Relaxed surfaces of BaNiO3 (P63/mmc)

Miller indices refer to the conventional cell with roughly a = 5.6 Å, c = 4.8 Å. A slab's termination, or an adsorbate's site, needn't be the most stable one. Unless it was free, the lattice is the bulk crystal's, which may come from another functional.

A (10-10) slab (4 Ba, 4 Ni and 12 O atoms), relaxed in RPBE:
20
Lattice="4.9205 0 0 0 5.7713 0 0 0 24.1302" pbc="T T F"
Ba 1.23 0 8.146
O 1.23 2.886 8.094
O 3.69 1.594 8.838
O 3.69 4.178 8.838
Ni 2.468 2.886 9.524
Ni 4.913 2.886 9.524
O 1.23 1.608 10.263
O 1.23 4.163 10.263
O 3.69 2.886 11.022
Ba 3.69 0 11.308
Ba 1.23 2.886 12.822
O 1.23 0 13.109
O 3.69 1.277 13.867
O 3.69 4.494 13.867
Ni 0.008 0 14.606
Ni 2.452 0 14.606
O 1.23 1.292 15.292
O 1.23 4.479 15.292
O 3.69 0 16.037
Ba 3.69 2.886 15.985

A (10-10) slab with H added as an adsorbate (8 Ba, 1 H, 8 Ni and 24 O atoms, net moment 1 μB), relaxed in RPBE with the first 20 atoms held:
41
Lattice="4.9205 5.7713 0 -4.9205 5.7713 0 0 0 24.1302" pbc="T T F"
O 1.23 2.886 6.844
O 1.23 8.657 6.844
Ba -3.69 5.771 6.896
Ba 1.23 5.771 6.896
O -1.23 1.594 7.588
O -1.23 4.178 7.588
O -1.23 7.365 7.588
O -1.23 9.949 7.588
Ni -2.452 2.886 8.274
Ni -0.008 2.886 8.274
Ni -2.452 8.657 8.274
Ni -0.008 8.657 8.274
O 1.23 1.608 9.013
O 1.23 4.163 9.013
O 1.23 7.38 9.013
O 1.23 9.934 9.013
O -1.23 2.886 9.772
O -1.23 8.657 9.772
Ba -1.23 5.771 10.058
Ba 3.69 5.771 10.058
Ba 1.19 2.866 11.576
Ba 1.189 8.685 11.579
O -4.084 5.778 11.729
O 0.822 5.777 11.949
O 3.34 4.499 12.574
O 3.339 7.059 12.575
O -1.517 4.509 12.792
O -1.515 7.049 12.793
Ni -2.806 5.779 13.33
Ni 4.605 5.779 13.273
Ni 2.153 5.778 13.361
Ni -0.264 5.778 13.497
O 0.878 1.305 13.977
O 0.879 10.254 13.978
O 0.989 4.477 14.112
O 0.988 7.077 14.113
Ba -1.262 2.772 14.762
O 3.418 5.779 14.755
Ba -1.262 8.79 14.762
O -1.11 5.777 15.305
H -0.24 5.785 15.745

A (10-10) slab with H added as an adsorbate (8 Ba, 1 H, 8 Ni and 24 O atoms, net moment 1 μB), relaxed in RPBE with the first 20 atoms held:
41
Lattice="4.9205 5.7713 0 -4.9205 5.7713 0 0 0 24.1302" pbc="T T F"
O 1.23 2.886 6.844
O 1.23 8.657 6.844
Ba -3.69 5.771 6.896
Ba 1.23 5.771 6.896
O -1.23 1.594 7.588
O -1.23 4.178 7.588
O -1.23 7.365 7.588
O -1.23 9.949 7.588
Ni -2.452 2.886 8.274
Ni -0.008 2.886 8.274
Ni -2.452 8.657 8.274
Ni -0.008 8.657 8.274
O 1.23 1.608 9.013
O 1.23 4.163 9.013
O 1.23 7.38 9.013
O 1.23 9.934 9.013
O -1.23 2.886 9.772
O -1.23 8.657 9.772
Ba -1.23 5.771 10.058
Ba 3.69 5.771 10.058
Ba 1.237 8.631 11.545
Ba 1.303 2.905 11.567
O 1.578 5.758 11.841
O -3.402 5.693 11.964
O -0.798 7.161 12.522
O -0.857 1.253 12.608
O -0.913 4.526 12.623
O -0.909 10.267 12.673
Ni 0.327 5.83 13.325
Ni -4.634 5.785 13.428
Ni -2.144 5.845 13.358
Ni 2.758 5.792 13.357
O 1.574 7.111 13.983
O 1.531 4.522 14.051
O -3.421 7.09 14.113
O -3.59 4.396 14.493
Ba -0.961 2.91 14.716
Ba -1.158 8.633 14.741
O -0.901 5.871 14.768
O 3.941 5.861 14.828
H -3.527 4.97 15.278

A (10-10) slab (8 Ba, 8 Ni and 24 O atoms), relaxed in RPBE with the first 20 atoms held:
40
Lattice="4.9205 5.7713 0 -4.9205 5.7713 0 0 0 24.1302" pbc="T T F"
O 1.23 2.886 6.844
O 1.23 8.657 6.844
Ba -3.69 5.771 6.896
Ba 1.23 5.771 6.896
O -1.23 1.594 7.588
O -1.23 4.178 7.588
O -1.23 7.365 7.588
O -1.23 9.949 7.588
Ni -2.452 2.886 8.274
Ni -0.008 2.886 8.274
Ni -2.452 8.657 8.274
Ni -0.008 8.657 8.274
O 1.23 1.608 9.013
O 1.23 4.163 9.013
O 1.23 7.38 9.013
O 1.23 9.934 9.013
O -1.23 2.886 9.772
O -1.23 8.657 9.772
Ba -1.23 5.771 10.058
Ba 3.69 5.771 10.058
Ba 1.274 2.888 11.575
Ba 1.275 8.658 11.575
O -3.304 5.77 11.876
O 1.617 5.77 11.877
O -0.835 1.272 12.633
O -0.835 4.495 12.632
O -0.836 7.043 12.633
O -0.836 10.266 12.632
Ni -4.529 5.769 13.375
Ni -2.081 5.769 13.364
Ni 0.392 5.769 13.375
Ni 2.839 5.769 13.364
O -3.296 4.479 14.052
O 1.624 4.479 14.053
O -3.296 7.058 14.054
O 1.625 7.058 14.054
Ba -1.157 2.885 14.751
O -0.851 5.769 14.8
O 4.07 5.768 14.8
Ba -1.157 8.656 14.751
